Relaxed structures from a DFT study of the intrinsic stacking fault on (111) in a random zinc-blende InP0.75As0.25 alloy

They can include metastable forms and reference structures, such as a clean host or a free molecule. Learned potentials proposed many of the starting structures, and made any amorphous part.

The alloy (18 As, 72 In and 54 P atoms), relaxed in r2SCAN:
144
Lattice="12.6359 -7.2953 0 0 14.5906 0 -2.106 1.2159 20.6522" pbc="T T T"
In 10.461 -1.263 0.398
In 6.302 -1.222 0.396
In 10.515 6.082 0.441
In 8.414 9.706 0.389
In 12.58 -4.881 0.465
In 2.118 -1.137 0.455
In 4.278 2.398 0.474
In 8.414 2.426 0.46
In 12.579 2.484 0.462
In 2.17 6.107 0.471
In 6.343 6.063 0.452
In 4.274 9.714 0.469
P 2.1 -1.188 3.022
As 6.286 -1.195 3.034
As 10.535 -1.215 3.032
P 0.005 2.426 3.032
P 4.221 2.438 3.045
P 8.429 2.456 3.035
P 2.143 6.076 3.034
P 6.319 6.054 3.03
P 10.531 6.058 3.015
P 4.207 9.712 3.035
As 8.412 9.693 3.029
P -0.003 9.765 3.024
In 0.065 7.338 3.832
In 2.111 10.965 3.824
In -0.016 14.587 3.838
In 10.558 -3.685 3.936
In 4.151 0.041 3.935
In 8.417 0.057 3.931
In 2.109 3.642 3.862
In 6.322 3.639 3.894
In 10.533 3.65 3.899
In 8.428 7.217 3.903
In 4.23 7.289 3.877
In 6.271 10.929 3.933
P 2.121 3.629 6.431
P 4.239 7.277 6.436
P 10.508 -3.656 6.491
P 6.324 -3.635 6.488
As -0.007 0.016 6.467
P 4.223 0.018 6.498
P 8.4 0.016 6.489
P 6.331 3.641 6.459
P 10.498 3.648 6.468
As 0 7.296 6.462
P 8.416 7.279 6.467
As 2.121 10.946 6.461
In 8.423 -2.411 7.319
In 6.312 1.231 7.341
In 10.478 1.237 7.343
In 0.01 4.801 7.287
In 4.219 4.851 7.254
In 8.412 4.865 7.329
In 6.319 8.511 7.267
In 10.477 8.527 7.35
In 4.252 -2.398 7.361
In 2.148 1.237 7.364
In 2.175 8.473 7.355
In -0.049 12.136 7.355
P 10.542 -6.088 9.911
P 4.204 -2.417 9.926
P 8.41 -2.405 9.888
P 2.111 1.192 9.93
P 6.32 1.197 9.91
P 10.506 1.23 9.904
As 4.223 4.834 9.886
P 8.459 4.844 9.894
As 0.001 4.855 9.915
P 2.116 8.529 9.914
As 6.322 8.53 9.893
P -0.01 12.17 9.912
In 8.478 -4.821 10.734
In -0.01 9.734 10.689
In 6.307 -1.224 10.769
In 10.484 -1.188 10.758
In 0.011 2.379 10.798
In 4.217 2.364 10.797
In 8.405 2.431 10.757
In 2.127 6.127 10.801
In 6.38 6.05 10.751
In 10.527 6.084 10.764
In 4.177 9.764 10.8
In 2.097 13.363 10.769
P 2.105 -1.202 13.345
P 6.295 -1.21 13.335
P 10.521 -1.222 13.323
P 8.393 2.418 13.319
P 10.545 6.098 13.33
As 0.002 9.74 13.313
As 8.432 -4.845 13.36
P 0.02 2.425 13.361
P 4.207 2.404 13.359
P 2.116 6.066 13.357
As 6.313 6.065 13.378
P 4.199 9.746 13.365
In 8.416 -0.012 14.143
In 10.469 3.672 14.139
In -0.004 7.255 14.148
In 6.277 -3.615 14.228
In 10.584 -3.625 14.221
In 0.008 0.002 14.209
In 4.202 -0.006 14.211
In 2.124 3.636 14.196
In 6.301 3.583 14.236
In 4.165 7.331 14.239
In 2.135 10.982 14.224
In 8.472 7.276 14.255
P 10.543 -3.682 16.784
P 0.006 0.024 16.774
P 4.193 -0.005 16.781
As 8.386 -0.019 16.769
P 2.126 3.634 16.764
P 6.287 3.653 16.801
As 10.513 3.692 16.762
As 0.042 7.278 16.771
P 4.221 7.296 16.803
P 8.429 7.304 16.816
P 6.303 10.93 16.791
P 2.14 10.959 16.786
In 8.43 -2.503 17.64
In 2.105 1.222 17.63
In 10.533 1.218 17.63
In 0.014 4.796 17.628
In 6.319 8.507 17.639
In 0.055 12.198 17.61
In 4.225 -2.421 17.65
In 6.253 1.242 17.665
In 4.194 4.868 17.654
In 8.36 4.891 17.679
In 2.165 8.548 17.678
In 10.536 8.496 17.665
P 8.403 -2.466 20.207
P 4.226 -2.431 20.217
P 2.116 1.226 20.205
P 6.286 1.226 20.229
P 4.226 4.861 20.235
P 8.378 4.88 20.246
P 6.316 8.497 20.215
P 10.512 8.511 20.242
As 0.02 12.183 20.244
As 10.52 1.219 20.255
As 0.015 4.838 20.258
P 2.158 8.52 20.251

The alloy (18 As, 72 In and 54 P atoms), relaxed in r2SCAN:
144
Lattice="12.6359 -7.2953 0 0 14.5906 0 0 -2.4318 20.6523" pbc="T T T"
In 8.413 -4.878 0.388
In 12.578 -4.89 0.413
In 6.345 6.069 0.437
In 10.518 6.085 0.389
In 10.469 -1.263 0.466
In 6.306 -1.227 0.459
In 2.108 -1.135 0.46
In 4.283 2.399 0.458
In 8.416 2.424 0.463
In 12.575 2.473 0.473
In 2.163 6.116 0.463
In 4.273 9.722 0.463
As 8.395 -4.845 3.028
P 2.122 -1.203 3.027
P 6.307 -1.207 3.035
P 10.524 -1.201 3.039
As 0.008 2.44 3.043
P 4.252 2.415 3.025
P 8.419 2.408 3.037
P 12.628 2.417 3.038
P 2.124 6.111 3.025
P 6.31 6.062 3.013
As 10.522 6.052 3.029
P 4.213 9.735 3.028
In 2.183 3.686 3.833
In 4.228 7.306 3.847
In 2.098 10.946 3.817
In 6.259 -3.608 3.926
In 10.52 -3.594 3.941
In 0.034 -0.032 3.937
In 4.216 -0.002 3.889
In 8.415 -0.012 3.887
In 6.329 3.643 3.872
In 10.525 3.577 3.912
In 0.006 7.289 3.879
In 8.373 7.278 3.924
P 4.229 -0.018 6.45
P 6.343 3.631 6.433
P 12.616 -7.304 6.492
P 6.33 -3.629 6.492
P 10.505 -3.634 6.496
P 8.433 -0.009 6.454
P 12.606 -0.004 6.454
As 2.11 3.646 6.464
P 10.519 3.634 6.474
As 4.23 7.294 6.478
P 8.427 7.306 6.481
As 2.103 10.962 6.452
In 10.527 -6.063 7.318
In 8.416 -2.416 7.342
In 12.587 -2.411 7.34
In 2.114 1.154 7.294
In 6.328 1.208 7.259
In 10.519 1.214 7.32
In 8.42 4.865 7.27
In 12.586 4.877 7.346
In 2.053 8.492 7.346
In 4.254 -2.414 7.366
In 4.281 4.821 7.364
In 6.362 8.548 7.362
P 10.513 -6.051 9.887
P 4.215 -2.454 9.931
P 8.423 -2.448 9.91
P 12.611 -2.414 9.902
As 2.104 1.211 9.921
As 6.328 1.19 9.89
P 10.564 1.198 9.887
P 4.221 4.882 9.921
As 8.424 4.884 9.895
P 2.094 8.527 9.905
P 6.311 8.529 9.926
P 0.012 12.153 9.909
In 2.095 6.091 10.686
In 10.583 6.123 10.733
In 8.412 -4.869 10.77
In 12.586 -4.832 10.758
In 2.115 -1.267 10.799
In 6.321 -1.282 10.797
In 10.51 -1.213 10.753
In 8.487 2.403 10.752
In 12.632 2.438 10.762
In 4.231 2.48 10.807
In 6.282 6.12 10.802
In 4.203 9.716 10.768
P 8.403 -4.859 13.334
P 12.626 -4.87 13.322
P 10.501 -1.23 13.316
As 2.112 6.092 13.31
P 0.018 9.742 13.329
P 4.216 9.737 13.343
P 2.126 -1.226 13.363
P 6.315 -1.247 13.359
P 4.222 2.413 13.362
As 8.42 2.409 13.379
P 6.307 6.096 13.368
As 10.539 6.095 13.359
In 10.522 -3.658 14.14
In 12.578 0.021 14.137
In 2.102 3.608 14.146
In 6.311 -3.655 14.214
In 8.409 -0.073 14.242
In 0.053 0.024 14.22
In 4.232 -0.018 14.199
In 6.272 3.68 14.236
In 4.243 7.333 14.228
In 8.386 7.328 14.228
In 2.119 10.941 14.206
In 10.578 3.623 14.252
As 10.485 -3.661 16.767
P 6.303 -3.649 16.785
P 0.01 -0.026 16.783
P 4.234 -0.02 16.768
P 8.393 -0.005 16.808
As 12.62 0.041 16.76
As 2.144 3.637 16.77
P 6.325 3.649 16.799
P 10.531 3.653 16.811
P 4.247 7.316 16.791
P 8.407 7.291 16.791
P 2.121 10.964 16.77
In 10.532 -6.14 17.642
In 4.217 -2.432 17.644
In 12.63 -2.432 17.632
In 2.125 1.153 17.62
In 8.422 4.866 17.626
In 2.157 8.55 17.614
In 0.011 12.142 17.637
In 8.359 -2.413 17.693
In 6.303 1.221 17.65
In 10.466 1.237 17.675
In 4.27 4.903 17.675
In 6.33 8.53 17.658
P 10.503 -6.097 20.211
P 4.231 -2.433 20.224
As 2.126 1.197 20.247
P 6.339 1.216 20.229
P 10.486 1.223 20.241
P 4.261 4.878 20.247
P 8.419 4.86 20.2
P 12.625 4.858 20.208
As 2.116 8.535 20.25
P 6.331 8.524 20.225
P 8.396 -2.435 20.264
As 12.612 -2.434 20.258

The alloy (18 As, 72 In and 54 P atoms), relaxed in r2SCAN:
144
Lattice="12.6359 -7.2953 0 0 14.5906 0 2.106 1.2159 20.6522" pbc="T T T"
In 12.582 -4.892 0.418
In 10.463 -1.259 0.4
In 6.31 -1.219 0.442
In 2.161 6.11 0.418
In 6.345 6.067 0.435
In 8.422 9.709 0.439
In 2.108 -1.149 0.461
In 4.273 2.408 0.459
In 8.412 2.426 0.46
In 12.582 2.476 0.486
In 10.523 6.083 0.454
In 4.265 9.721 0.457
P 6.306 -1.209 3.013
As 10.492 -1.202 3.037
P 4.243 2.421 3.028
P 8.417 2.442 3.036
As 2.135 6.096 3.048
P 6.348 6.066 3.009
P 10.525 6.062 3.031
P 4.227 9.75 3.021
P 8.408 9.71 3.014
P 2.109 13.367 3.03
As 12.618 -4.895 3.05
P 12.633 2.47 3.053
In 4.208 -0.005 3.844
In 6.325 10.955 3.84
In 10.468 -3.667 3.936
In 8.353 0.038 3.919
In 12.63 0.06 3.918
In 2.151 3.611 3.913
In 6.324 3.648 3.881
In 10.519 3.646 3.893
In 12.635 7.219 3.915
In 4.297 7.337 3.859
In 8.429 7.289 3.862
In 2.121 10.946 3.883
P 6.335 3.633 6.444
P 8.447 7.278 6.426
P 10.531 -3.637 6.49
As 4.21 0.016 6.471
P 8.432 0.019 6.487
P 12.612 0.015 6.479
P 2.089 3.639 6.475
P 10.537 3.642 6.459
As 4.221 7.297 6.483
P 12.627 7.278 6.476
P 2.08 10.943 6.457
As 6.335 10.944 6.474
In 12.637 -2.414 7.307
In 2.055 1.234 7.346
In 10.523 1.229 7.333
In 4.219 4.798 7.294
In 8.432 4.857 7.261
In 12.627 4.86 7.323
In 2.053 8.533 7.338
In 10.525 8.509 7.266
In 8.464 -2.393 7.363
In 6.363 1.238 7.368
In 6.393 8.473 7.369
In 4.162 12.136 7.357
P 8.413 -2.416 9.927
P 12.618 -2.406 9.879
P 2.115 1.209 9.908
P 6.321 1.192 9.933
P 10.528 1.196 9.903
As 8.432 4.835 9.891
P 12.669 4.842 9.89
As 4.208 4.855 9.921
P 2.078 8.526 9.901
P 6.327 8.529 9.925
As 10.528 8.528 9.892
P 4.198 12.171 9.913
In 12.686 -4.821 10.729
In 4.199 9.735 10.69
In 6.307 -1.228 10.77
In 10.518 -1.224 10.766
In 4.22 2.378 10.8
In 8.429 2.363 10.797
In 12.613 2.43 10.753
In 10.591 6.049 10.751
In 2.055 6.107 10.756
In 6.336 6.126 10.808
In 8.388 9.766 10.803
In 2.099 13.382 10.762
P 6.321 -1.202 13.345
P 10.51 -1.21 13.333
P 12.607 2.417 13.316
P 2.098 6.073 13.321
As 4.218 9.742 13.314
P 2.124 13.397 13.329
As 12.645 -4.846 13.357
P 4.234 2.425 13.363
P 8.427 2.401 13.36
P 6.332 6.064 13.363
As 10.53 6.062 13.377
P 8.415 9.746 13.368
In 12.629 -0.012 14.141
In 4.209 7.256 14.145
In 2.046 10.97 14.132
In 10.492 -3.614 14.229
In 4.224 0.002 14.209
In 8.417 -0.008 14.215
In 6.342 3.631 14.195
In 10.519 3.582 14.24
In 2.159 3.671 14.219
In 8.383 7.33 14.24
In 6.352 10.985 14.228
In 12.684 7.275 14.256
P 10.511 -3.659 16.793
P 4.223 0.022 16.774
P 8.404 -0.007 16.786
As 12.59 -0.02 16.767
P 2.112 3.612 16.782
P 6.342 3.624 16.763
P 10.502 3.652 16.806
As 4.25 7.282 16.767
P 8.439 7.299 16.804
P 12.636 7.302 16.817
As 2.084 10.991 16.755
P 6.357 10.966 16.79
In 12.634 -2.502 17.642
In 6.32 1.216 17.647
In 4.227 4.792 17.605
In 8.406 4.869 17.648
In 2.1 8.517 17.616
In 10.534 8.514 17.65
In 4.262 12.195 17.605
In 8.442 -2.418 17.671
In 2.113 1.193 17.653
In 10.459 1.242 17.672
In 12.573 4.891 17.691
In 6.379 8.552 17.667
P 12.606 -2.463 20.21
P 8.447 -2.426 20.243
P 2.09 1.203 20.226
P 6.33 1.218 20.228
P 10.494 1.225 20.237
As 4.226 4.836 20.229
P 8.44 4.863 20.227
As 2.084 8.522 20.239
P 6.373 8.526 20.235
P 10.537 8.508 20.229
As 4.221 12.178 20.238
P 12.595 4.879 20.261

The alloy (18 As, 72 In and 54 P atoms), relaxed in r2SCAN:
144
Lattice="12.6359 -7.2953 0 0 14.5906 0 0 -2.4318 20.6522" pbc="T T T"
In 10.523 -6.089 0.379
In 12.574 -2.477 0.401
In 4.284 -2.403 0.447
In 8.429 -2.428 0.377
In 6.306 1.23 0.445
In 4.27 4.884 0.428
In 8.403 4.888 0.447
In 12.577 4.885 0.441
In 6.344 8.53 0.44
In 2.115 1.126 0.463
In 10.464 1.26 0.469
In 2.154 8.482 0.464
As 10.532 -6.106 3.017
P 4.225 -2.434 3.014
As 8.403 -2.415 3.017
P 2.136 1.166 3.031
P 6.31 1.23 3.021
P 10.519 1.26 3.04
As 0.008 4.875 3.03
P 4.24 4.866 2.992
P 8.41 4.865 3.024
P 12.629 4.856 3.01
P 2.114 8.514 3.025
P 6.299 8.509 3.014
In 2.17 3.61 3.826
In 4.206 7.284 3.845
In 2.111 10.949 3.809
In 6.274 -3.677 3.917
In 0.045 -0.042 3.909
In 4.24 -0.025 3.885
In 8.423 0.064 3.902
In 12.631 0.066 3.899
In 6.314 3.651 3.864
In 10.524 3.678 3.887
In 8.367 7.277 3.9
In 10.522 -3.65 3.953
P 6.338 3.63 6.433
P 12.617 -7.302 6.476
P 6.334 -3.644 6.49
P 10.506 -3.644 6.509
P 4.236 -0.025 6.453
P 8.435 0.005 6.471
P 12.602 0.013 6.474
As 2.108 3.633 6.463
P 10.52 3.657 6.46
As 4.224 7.288 6.482
P 8.427 7.309 6.469
As 2.103 10.963 6.451
In 10.528 -6.072 7.322
In 8.416 -2.416 7.333
In 12.588 -2.408 7.331
In 2.116 1.144 7.295
In 6.326 1.211 7.271
In 10.518 1.239 7.323
In 8.415 4.872 7.263
In 12.59 4.886 7.344
In 4.26 -2.423 7.361
In 4.276 4.814 7.364
In 2.055 8.498 7.358
In 6.361 8.537 7.364
P 10.514 -6.058 9.89
P 4.22 -2.46 9.928
P 8.424 -2.449 9.904
P 12.611 -2.415 9.896
As 2.104 1.205 9.922
As 6.326 1.189 9.899
P 10.563 1.207 9.889
P 4.216 4.877 9.921
As 8.423 4.885 9.889
P 2.095 8.527 9.915
P 6.311 8.523 9.927
P 0.014 12.153 9.907
In 10.51 -1.21 10.745
In 2.092 6.088 10.69
In 10.583 6.118 10.734
In 8.412 -4.871 10.766
In 12.587 -4.833 10.755
In 2.12 -1.273 10.798
In 6.323 -1.285 10.798
In 8.485 2.408 10.755
In 12.632 2.441 10.766
In 4.227 2.478 10.812
In 6.279 6.114 10.8
In 4.205 9.714 10.771
P 8.403 -4.855 13.332
P 12.627 -4.867 13.32
P 10.501 -1.225 13.31
As 2.108 6.093 13.315
P 4.218 9.741 13.346
P 0.017 9.751 13.333
P 2.13 -1.225 13.361
P 6.318 -1.245 13.361
P 4.22 2.417 13.367
As 8.421 2.42 13.381
P 6.305 6.098 13.365
As 10.539 6.097 13.359
In 10.522 -3.653 14.137
In 12.574 0.028 14.139
In 6.313 -3.653 14.217
In 8.411 -0.064 14.236
In 0.056 0.024 14.213
In 4.234 -0.016 14.199
In 2.1 3.609 14.154
In 6.271 3.684 14.24
In 4.242 7.335 14.225
In 8.383 7.328 14.222
In 2.12 10.943 14.208
In 10.578 3.629 14.261
P 6.308 -3.654 16.789
As 10.485 -3.664 16.763
P 0.011 -0.038 16.776
P 4.237 -0.026 16.768
P 8.396 0.005 16.802
As 12.614 0.047 16.763
As 2.138 3.626 16.779
P 6.323 3.651 16.803
P 10.53 3.658 16.822
P 4.248 7.31 16.787
P 8.407 7.283 16.786
P 2.124 10.96 16.773
In 10.533 -6.149 17.621
In 4.221 -2.437 17.642
In 12.627 -2.427 17.621
In 2.121 1.135 17.616
In 6.301 1.223 17.643
In 8.418 4.865 17.637
In 2.16 8.544 17.607
In 0.016 12.136 17.644
In 8.362 -2.4 17.676
In 10.463 1.247 17.684
In 4.264 4.9 17.671
In 6.333 8.521 17.652
P 10.5 -6.109 20.178
P 4.235 -2.433 20.215
P 8.398 -2.417 20.237
As 12.608 -2.418 20.238
As 2.124 1.175 20.237
P 6.337 1.215 20.215
P 10.485 1.238 20.246
P 4.256 4.875 20.236
P 8.415 4.865 20.208
P 12.631 4.858 20.21
As 2.12 8.531 20.235
P 6.336 8.51 20.213

The alloy (18 As, 72 In and 54 P atoms), relaxed in r2SCAN:
144
Lattice="12.6359 -7.2953 0 0 14.5906 0 2.106 1.2159 20.6524" pbc="T T T"
In 12.579 -2.48 0.407
In 4.27 -2.407 0.443
In 8.432 -2.424 0.367
In 6.311 1.231 0.431
In 4.264 4.877 0.449
In 8.403 4.882 0.444
In 6.343 8.522 0.421
In 10.523 8.5 0.384
In 2.11 1.136 0.458
In 10.463 1.259 0.468
In 12.582 4.882 0.456
In 2.153 8.489 0.473
As 8.408 -2.405 3.005
As 12.654 -2.422 3.037
P 2.131 1.181 3.024
P 6.32 1.231 3.002
P 10.514 1.258 3.039
P 4.232 4.855 3.02
P 8.41 4.854 3.019
P 12.638 4.852 3.029
P 2.112 8.527 3.037
P 6.298 8.497 2.989
As 10.534 8.484 3.024
P 4.203 12.156 3.009
In 4.242 -0.013 3.839
In 4.205 7.287 3.838
In 10.521 -3.643 3.947
In 8.416 0.067 3.914
In 12.628 0.07 3.895
In 2.161 3.603 3.885
In 6.32 3.639 3.873
In 10.526 3.675 3.889
In 8.362 7.266 3.88
In 12.692 7.257 3.91
In 2.11 10.949 3.876
In 6.271 10.91 3.853
P 6.337 3.625 6.445
P 8.433 7.274 6.444
P 10.541 -3.631 6.502
As 4.218 0.014 6.473
P 8.447 0.022 6.488
P 12.613 0.019 6.467
P 2.091 3.638 6.459
P 10.541 3.652 6.462
As 4.203 7.286 6.472
P 12.637 7.293 6.476
P 2.076 10.947 6.458
As 6.325 10.932 6.488
In 12.648 -2.407 7.308
In 2.066 1.241 7.348
In 10.532 1.237 7.335
In 4.218 4.791 7.291
In 8.429 4.853 7.268
In 12.629 4.873 7.322
In 2.048 8.537 7.337
In 10.523 8.51 7.258
In 8.464 -2.394 7.354
In 6.372 1.233 7.368
In 6.374 8.461 7.375
In 4.158 12.136 7.364
P 8.415 -2.416 9.92
P 12.625 -2.402 9.879
P 2.122 1.213 9.91
P 6.328 1.191 9.933
P 10.535 1.199 9.904
As 8.434 4.834 9.897
P 12.671 4.85 9.889
As 4.21 4.854 9.918
P 2.078 8.529 9.9
P 6.319 8.525 9.929
As 10.53 8.53 9.887
P 4.199 12.173 9.919
In 12.688 -4.818 10.725
In 4.195 9.736 10.695
In 6.311 -1.229 10.771
In 10.52 -1.224 10.762
In 4.227 2.378 10.8
In 8.433 2.362 10.8
In 12.616 2.437 10.754
In 2.059 6.11 10.757
In 6.334 6.122 10.812
In 10.593 6.053 10.752
In 8.387 9.765 10.795
In 2.1 13.385 10.766
P 6.321 -1.206 13.346
P 10.508 -1.211 13.329
P 12.604 2.42 13.316
P 2.095 6.072 13.322
As 4.211 9.738 13.319
P 2.121 13.395 13.333
As 12.642 -4.847 13.353
P 4.235 2.421 13.362
P 8.424 2.4 13.362
P 6.324 6.06 13.367
As 10.525 6.065 13.379
P 8.41 9.745 13.361
In 12.627 -0.01 14.137
In 2.042 10.969 14.141
In 10.488 -3.616 14.223
In 4.225 -0.001 14.208
In 8.418 -0.009 14.215
In 6.339 3.628 14.199
In 10.516 3.584 14.24
In 2.159 3.667 14.214
In 4.204 7.254 14.154
In 8.375 7.331 14.237
In 6.347 10.979 14.226
In 12.682 7.276 14.258
P 10.514 -3.656 16.787
P 4.23 0.02 16.772
P 8.415 -0.004 16.787
As 12.594 -0.015 16.764
P 2.118 3.609 16.777
P 6.344 3.623 16.767
P 10.503 3.66 16.805
As 4.244 7.277 16.778
P 8.43 7.304 16.801
P 12.639 7.309 16.819
As 2.084 10.991 16.764
P 6.356 10.958 16.789
In 12.642 -2.5 17.623
In 2.123 1.192 17.648
In 6.327 1.212 17.643
In 4.229 4.787 17.611
In 8.405 4.877 17.643
In 2.099 8.518 17.627
In 10.527 8.514 17.635
In 4.266 12.193 17.6
In 8.44 -2.418 17.653
In 10.47 1.252 17.667
In 12.572 4.899 17.687
In 6.368 8.547 17.676
P 12.609 -2.463 20.181
P 8.44 -2.431 20.214
P 2.1 1.205 20.216
P 6.338 1.214 20.217
P 10.506 1.233 20.226
As 4.23 4.827 20.23
P 8.436 4.867 20.215
As 2.08 8.524 20.246
P 6.353 8.515 20.242
P 10.525 8.508 20.205
As 4.22 12.176 20.227
P 12.595 4.887 20.251

The alloy (18 As, 72 In and 54 P atoms), relaxed in r2SCAN:
144
Lattice="12.6359 -7.2953 0 0 14.5906 0 -2.106 1.2159 20.6519" pbc="T T T"
In 12.579 -2.49 0.403
In 8.431 -2.426 0.375
In 6.305 1.232 0.446
In 8.402 4.885 0.445
In 12.577 4.878 0.436
In 10.518 8.5 0.368
In 4.282 -2.398 0.453
In 2.123 1.132 0.456
In 10.458 1.262 0.458
In 4.268 4.882 0.457
In 2.164 8.484 0.453
In 6.341 8.527 0.453
P 4.217 -2.419 3.021
As 8.406 -2.409 3.014
P 2.15 1.173 3.022
P 6.307 1.235 3.023
P 10.507 1.266 3.027
As 0.016 4.857 3.033
P 4.238 4.862 3.029
P 8.41 4.86 3.021
P 2.128 8.519 3.011
P 6.298 8.506 3.029
As 10.526 8.482 3.003
P -0.009 12.14 3.005
In -0.005 7.366 3.832
In 2.11 10.948 3.816
In 10.518 -3.659 3.948
In 4.242 -0.012 3.909
In 8.415 0.071 3.905
In 2.168 3.595 3.874
In 6.327 3.647 3.887
In 10.52 3.678 3.896
In 4.2 7.287 3.874
In 8.374 7.265 3.901
In 6.271 10.924 3.903
In 0.055 14.552 3.853
P 2.135 3.617 6.446
P 4.229 7.276 6.44
P 10.498 -3.652 6.505
P 6.323 -3.636 6.471
As 0.005 0.014 6.483
P 4.244 0.008 6.484
P 8.401 0.017 6.475
P 6.332 3.642 6.46
P 10.497 3.656 6.472
As -0.013 7.3 6.467
P 8.404 7.291 6.47
As 2.118 10.944 6.461
In 8.414 -2.407 7.321
In 6.32 1.231 7.34
In 10.47 1.244 7.346
In 0.013 4.797 7.276
In 4.224 4.852 7.264
In 8.41 4.874 7.326
In 6.306 8.518 7.269
In 10.476 8.526 7.345
In 4.255 -2.403 7.355
In 2.168 1.225 7.366
In 2.165 8.473 7.357
In -0.049 12.135 7.365
P 10.542 -6.087 9.908
P 4.204 -2.418 9.92
P 8.404 -2.402 9.889
P 2.118 1.188 9.931
P 6.321 1.198 9.908
P 10.5 1.234 9.906
As 4.222 4.836 9.895
As -0.001 4.856 9.907
P 8.456 4.85 9.892
P 2.109 8.528 9.916
As 6.315 8.534 9.894
P -0.012 12.169 9.92
In 8.476 -4.82 10.73
In -0.014 9.733 10.695
In 6.303 -1.223 10.77
In 10.483 -1.188 10.754
In 0.014 2.379 10.789
In 4.22 2.364 10.8
In 8.402 2.438 10.757
In 2.122 6.127 10.804
In 6.38 6.054 10.754
In 10.525 6.087 10.767
In 4.171 9.765 10.799
In 2.1 13.36 10.771
P 2.113 -1.206 13.346
P 6.298 -1.211 13.335
P 10.523 -1.224 13.32
P 8.395 2.421 13.318
P 10.548 6.099 13.334
As 0.004 9.737 13.319
As 8.435 -4.846 13.357
P 0.026 2.422 13.354
P 4.214 2.4 13.362
P 2.115 6.062 13.36
As 6.317 6.065 13.381
P 4.2 9.743 13.363
In 8.418 -0.009 14.137
In 10.471 3.673 14.143
In 6.278 -3.617 14.224
In 10.588 -3.627 14.213
In 0.015 0 14.204
In 4.208 -0.009 14.217
In 2.129 3.63 14.195
In 6.305 3.583 14.24
In -0.004 7.253 14.155
In 4.166 7.329 14.236
In 2.138 10.98 14.228
In 8.473 7.277 14.259
P 10.541 -3.684 16.777
P 0.016 0.022 16.769
P 4.199 -0.007 16.789
As 8.378 -0.013 16.763
P 2.129 3.624 16.764
P 6.285 3.658 16.805
As 10.507 3.697 16.767
As 0.031 7.278 16.779
P 4.216 7.3 16.799
P 8.422 7.312 16.82
P 6.298 10.933 16.787
P 2.141 10.958 16.79
In 8.427 -2.498 17.618
In 2.114 1.213 17.637
In 10.52 1.222 17.629
In 0.017 4.788 17.613
In 4.189 4.875 17.648
In 6.308 8.514 17.637
In 10.546 8.49 17.647
In 0.055 12.196 17.603
In 4.225 -2.421 17.658
In 6.252 1.25 17.672
In 8.354 4.9 17.678
In 2.159 8.546 17.674
P 8.394 -2.461 20.174
P 4.229 -2.435 20.221
P 2.132 1.215 20.21
P 6.288 1.231 20.232
As 10.503 1.225 20.248
As 0.026 4.826 20.233
P 4.224 4.865 20.221
P 8.377 4.887 20.238
P 2.155 8.514 20.24
P 6.303 8.51 20.207
P 10.529 8.504 20.214
As 0.018 12.181 20.229
